Relaxed crystal structures

Mg5NiMnO8 (Immm), relaxed in r2SCAN+U:
{"group": "Immm", "cell": {"a": 5.812, "b": 5.792, "c": 8.45}, "sites": [["Mn", "2a", 0, 0, 0], ["Ni", "2c", 0.5, 0.5, 0], ["Mg", "2d", 0.5, 0, 0.5], ["Mg", "8k", 0.25, 0.25, 0.25], ["O", "4i", 0, 0, 0.2381], ["O", "8n", 0.2341, 0.2439, 0], ["O", "4j", 0.5, 0, 0.265]]}

MnCrO4 (P2/c), relaxed in r2SCAN+U:
{"group": "P2/c", "cell": {"a": 5.235, "b": 5.231, "c": 5.228, "beta": 120.05}, "sites": [["Cr", "2e", 0, 0.1212, 0.25], ["Mn", "2f", 0.5, 0.6259, 0.25], ["O", "4g", 0.2125, 0.1212, 0.6781], ["O", "4g", 0.2868, 0.3751, 0.3307]]}

MnCrO4 (P2/c), relaxed in r2SCAN+U:
{"group": "P2/c", "cell": {"a": 4.286, "b": 5.316, "c": 4.881, "beta": 90.7}, "sites": [["Cr", "2e", 0, 0.1404, 0.25], ["Mn", "2f", 0.5, 0.6419, 0.25], ["O", "4g", 0.2378, 0.1127, 0.9172], ["O", "4g", 0.2655, 0.3856, 0.4191]]}

MnCrO4 (P2/c), relaxed in r2SCANh:
{"group": "P2/c", "cell": {"a": 4.276, "b": 5.263, "c": 4.842, "beta": 90.82}, "sites": [["Cr", "2e", 0, 0.1392, 0.25], ["Mn", "2f", 0.5, 0.6419, 0.25], ["O", "4g", 0.2372, 0.116, 0.9135], ["O", "4g", 0.2673, 0.383, 0.4185]]}

Mg2MnCrO6 (R3), relaxed in r2SCAN+U:
{"group": "R3", "cell": {"a": 4.986, "c": 13.262}, "sites": [["Cr", "3a", 0, 0, 0], ["Mn", "3a", 0, 0, 0.4979], ["Mg", "3a", 0, 0, 0.2883], ["Mg", "3a", 0, 0, 0.7903], ["O", "9b", 0.0486, 0.345, 0.0694], ["O", "9b", 0.6538, 0.9501, 0.5686]]}

MnCrO4 (Pca21), relaxed in r2SCAN+U:
{"group": "Pca2_1", "cell": {"a": 5.066, "b": 5.252, "c": 8.808}, "sites": [["Cr", "4a", 0.8752, 0.8705, 0.129], ["Mn", "4a", 0.1281, 0.6331, 0.8712], ["O", "4a", 0.1886, 0.9041, 0.0104], ["O", "4a", 0.8246, 0.5996, 0.9908], ["O", "4a", 0.5356, 0.8669, 0.2361], ["O", "4a", 0.4605, 0.6344, 0.7658]]}

MnCrO4 (Pca21), relaxed in r2SCANh:
{"group": "Pca2_1", "cell": {"a": 5.034, "b": 5.221, "c": 8.76}, "sites": [["Cr", "4a", 0.8744, 0.8711, 0.129], ["Mn", "4a", 0.1274, 0.6325, 0.8715], ["O", "4a", 0.1899, 0.9033, 0.0109], ["O", "4a", 0.824, 0.5994, 0.9909], ["O", "4a", 0.534, 0.8665, 0.2374], ["O", "4a", 0.46, 0.6342, 0.7666]]}
